Relaxed structures: Fm-3m CaTe(100) on I4/mcm SrS2(100)

7 cells of CaTe(100) on 3 of SrS2(100), with [013] along [011]; the film is strained by +1.8% and −3.0% in the plane and +0.4% along its normal. The learned potential PET-MAD placed the film on the substrate, for up to three pairs of terminations. DFT then relaxed up to 6 Å on each side of the interface, with the rest of the substrate held and the rest of the film rigid, and the same atoms of each slab alone.

The interface (42 Ca, 72 S, 36 Sr and 42 Te atoms), relaxed in r2SCAN+rVV10:
192
Lattice="6.1029 7.6353 0 -12.2057 7.6353 0 0 0 50.4" pbc="T T F"
S -0.886 3.818 7.486
S -11.313 7.635 7.485
S -5.211 7.635 7.485
S 0.892 7.635 7.485
S -6.989 11.453 7.486
S -0.886 11.453 7.486
Sr -3.05 1.91 8.382
Sr -9.149 5.727 8.38
Sr -3.046 5.727 8.38
Sr 3.056 5.727 8.38
Sr -9.152 9.545 8.382
Sr -3.05 9.545 8.382
S -5.436 3.82 8.921
S 0.667 3.82 8.921
S -6.763 7.636 8.916
S -0.66 7.636 8.916
S 5.442 7.636 8.916
S -5.436 11.455 8.921
S -2.348 3.818 10.603
S -9.854 7.637 10.602
S -3.751 7.637 10.602
S 2.351 7.637 10.602
S -8.451 11.454 10.603
S -2.348 11.454 10.603
Sr 0.003 1.909 11.299
Sr -6.103 5.726 11.301
Sr 0 5.726 11.301
Sr -6.099 9.544 11.299
Sr 0.003 9.544 11.299
Sr -6.103 13.361 11.301
S -3.828 3.819 12.105
S 2.275 3.819 12.105
S -8.374 7.639 12.106
S -2.271 7.639 12.106
S 3.832 7.639 12.106
S -3.828 11.455 12.105
S -0.743 3.818 13.636
S -11.462 7.635 13.636
S -5.359 7.635 13.636
S 0.743 7.635 13.636
S -6.846 11.453 13.636
S -0.743 11.453 13.636
Sr -3.051 1.909 14.38
Sr -9.154 5.726 14.38
Sr -3.051 5.726 14.38
Sr 3.051 5.726 14.38
Sr -9.154 9.544 14.38
Sr -3.051 9.544 14.38
S -5.359 3.818 15.123
S 0.743 3.818 15.123
S -6.846 7.635 15.123
S -0.743 7.635 15.123
S 5.36 7.635 15.123
S -5.359 11.453 15.123
S -2.308 3.818 16.688
S -9.898 7.635 16.688
S -3.795 7.635 16.688
S 2.308 7.635 16.688
S -8.411 11.453 16.688
S -2.308 11.453 16.688
Sr 0 1.909 17.431
Sr -6.103 5.726 17.431
Sr 0 5.726 17.431
Sr -6.103 9.544 17.431
Sr 0 9.544 17.431
Sr -6.103 13.362 17.431
S -3.795 3.818 18.174
S 2.308 3.818 18.174
S -8.411 7.635 18.174
S -2.308 7.635 18.174
S 3.795 7.635 18.174
S -3.795 11.453 18.174
S -11.49 7.63 19.689
S -5.354 7.637 19.693
S -6.853 11.45 19.694
S -0.717 11.458 19.689
S -0.768 3.819 19.759
S 0.768 7.633 19.759
Sr -9.154 5.726 20.454
Sr -3.025 5.731 20.535
Sr 3.025 5.721 20.535
Sr -9.2 9.527 20.453
Sr -3.006 9.56 20.452
Sr -3.051 1.908 20.562
S -5.371 3.842 21.225
S 5.372 7.61 21.226
S -6.872 7.674 21.158
S -5.334 11.413 21.157
S 0.66 3.83 21.317
S -0.659 7.621 21.317
S -3.865 7.754 22.65
S -8.341 11.333 22.65
S -9.92 7.596 22.774
S -2.287 11.487 22.773
S -2.292 3.865 23.035
S 2.293 7.586 23.038
Sr -6.164 5.836 23.402
Sr -6.042 13.248 23.403
Sr 0.069 1.806 23.504
Sr -6.103 9.542 23.481
Sr -0.067 9.646 23.503
Sr -0.001 5.726 23.704
S 2.417 3.698 24.186
S -4.038 3.977 24.213
S 4.041 7.475 24.213
S -2.416 7.751 24.183
S -8.404 7.627 24.301
S -3.8 11.458 24.304
Ca -9.152 5.73 26.435
Ca -3.564 9.014 26.536
Ca -8.631 10.087 26.544
Te -6.236 7.369 26.573
Te -5.96 11.731 26.578
Te -11.188 8.389 26.715
Te -1.005 10.71 26.71
Ca -4.482 4.644 26.973
Ca 4.496 6.821 26.976
Te -3.043 1.915 27.144
Te 1.924 5.23 27.056
Te -1.909 6.236 27.052
Ca -0.505 3.478 27.338
Ca 0.521 7.987 27.336
Te -9.148 5.732 29.831
Te -3.891 9.044 29.925
Te -8.301 10.056 29.927
Ca -6.515 7.398 29.95
Ca -10.893 8.396 30.048
Ca -1.299 10.705 30.046
Ca -5.677 11.703 29.952
Te -4.786 4.694 30.124
Te 4.8 6.772 30.126
Ca -3.044 1.915 30.213
Ca 2.188 5.153 30.17
Ca -2.175 6.313 30.168
Te -0.414 3.51 30.286
Te 0.427 7.956 30.285
Te -3.045 1.915 33.289
Ca -0.43 3.551 33.289
Ca -4.789 4.642 33.289
Te 2.186 5.187 33.289
Ca -9.148 5.733 33.289
Te -2.173 6.278 33.289
Ca 4.801 6.824 33.289
Te -6.533 7.369 33.289
Ca 0.442 7.914 33.289
Te -10.892 8.46 33.289
Ca -3.917 9.005 33.289
Ca -8.276 10.096 33.289
Te -1.302 10.641 33.289
Te -5.661 11.732 33.289
Ca -3.045 1.915 36.483
Te -0.43 3.551 36.483
Te -4.789 4.642 36.483
Ca 2.186 5.187 36.483
Te -9.148 5.733 36.483
Ca -2.173 6.278 36.483
Te 4.801 6.824 36.483
Ca -6.533 7.369 36.483
Te 0.442 7.914 36.483
Ca -10.892 8.46 36.483
Te -3.917 9.005 36.483
Te -8.276 10.096 36.483
Ca -1.302 10.641 36.483
Ca -5.661 11.732 36.483
Te -3.043 1.918 39.64
Te 2.188 5.19 39.64
Te -2.171 6.281 39.64
Te -6.53 7.372 39.64
Te -10.889 8.463 39.64
Te -1.299 10.644 39.64
Te -5.658 11.735 39.64
Ca -0.426 3.554 39.697
Ca -4.786 4.644 39.697
Ca -9.145 5.735 39.697
Ca 4.805 6.826 39.697
Ca 0.445 7.916 39.697
Ca -3.914 9.007 39.697
Ca -8.273 10.098 39.697
Ca -3.039 1.914 42.737
Ca 2.192 5.186 42.737
Ca -2.168 6.277 42.737
Ca -6.527 7.368 42.737
Ca -10.886 8.459 42.737
Ca -1.296 10.64 42.737
Ca -5.655 11.731 42.737
Te -0.424 3.551 42.909
Te -4.783 4.641 42.909
Te -9.142 5.732 42.909
Te 4.807 6.823 42.909
Te 0.448 7.914 42.909
Te -3.911 9.005 42.909
Te -8.27 10.095 42.909

The strained slab of Fm-3m CaTe(100) alone (42 Ca and 42 Te atoms), relaxed in r2SCAN+rVV10:
84
Lattice="6.1029 7.6353 0 -12.2057 7.6353 0 0 0 30.24" pbc="T T F"
Te -3.043 1.914 7.098
Te 2.187 5.185 7.102
Te -2.171 6.278 7.098
Te -6.53 7.368 7.099
Te -10.89 8.459 7.1
Te -1.299 10.64 7.098
Te -5.658 11.732 7.099
Ca -0.428 3.55 7.273
Ca -4.786 4.64 7.273
Ca -9.145 5.732 7.271
Ca 4.802 6.821 7.274
Ca 0.446 7.912 7.273
Ca -3.914 9.003 7.273
Ca -8.274 10.096 7.274
Ca -3.043 1.913 10.307
Ca 2.187 5.187 10.31
Ca -2.172 6.277 10.306
Ca -6.53 7.368 10.306
Ca -10.89 8.459 10.306
Ca -1.301 10.642 10.306
Ca -5.66 11.731 10.307
Te -0.43 3.551 10.366
Te -4.788 4.641 10.366
Te -9.148 5.733 10.365
Te 4.801 6.824 10.366
Te 0.443 7.915 10.366
Te -3.916 9.006 10.368
Te -8.275 10.094 10.368
Te -3.045 1.915 13.522
Ca -0.429 3.551 13.522
Ca -4.788 4.641 13.522
Te 2.186 5.187 13.522
Ca -9.148 5.732 13.522
Te -2.173 6.278 13.522
Ca 4.802 6.823 13.522
Te -6.532 7.368 13.522
Ca 0.443 7.914 13.522
Te -10.891 8.459 13.522
Ca -3.917 9.005 13.522
Ca -8.276 10.095 13.522
Te -1.301 10.641 13.522
Te -5.66 11.732 13.522
Ca -3.045 1.915 16.716
Te -0.429 3.551 16.716
Te -4.788 4.641 16.716
Ca 2.186 5.187 16.716
Te -9.148 5.732 16.716
Ca -2.173 6.278 16.716
Te 4.802 6.823 16.716
Ca -6.532 7.368 16.716
Te 0.443 7.914 16.716
Ca -10.891 8.459 16.716
Te -3.917 9.005 16.716
Te -8.276 10.095 16.716
Ca -1.301 10.641 16.716
Ca -5.66 11.732 16.716
Te -3.042 1.917 19.873
Ca -0.426 3.553 19.93
Ca -4.785 4.644 19.93
Te 2.189 5.19 19.873
Ca -9.144 5.734 19.93
Te -2.17 6.28 19.873
Ca 4.805 6.825 19.93
Te -6.53 7.371 19.873
Ca 0.446 7.916 19.93
Te -10.889 8.462 19.873
Ca -3.913 9.007 19.93
Ca -8.272 10.097 19.93
Te -1.299 10.643 19.873
Te -5.658 11.734 19.873
Ca -3.039 1.914 22.97
Ca 2.192 5.186 22.97
Ca -2.167 6.277 22.97
Ca -6.526 7.367 22.97
Ca -10.885 8.458 22.97
Ca -1.295 10.64 22.97
Ca -5.654 11.73 22.97
Te -0.423 3.55 23.142
Te -4.782 4.641 23.142
Te -9.141 5.732 23.142
Te 4.808 6.822 23.142
Te 0.449 7.913 23.142
Te -3.91 9.004 23.142
Te -8.27 10.095 23.142
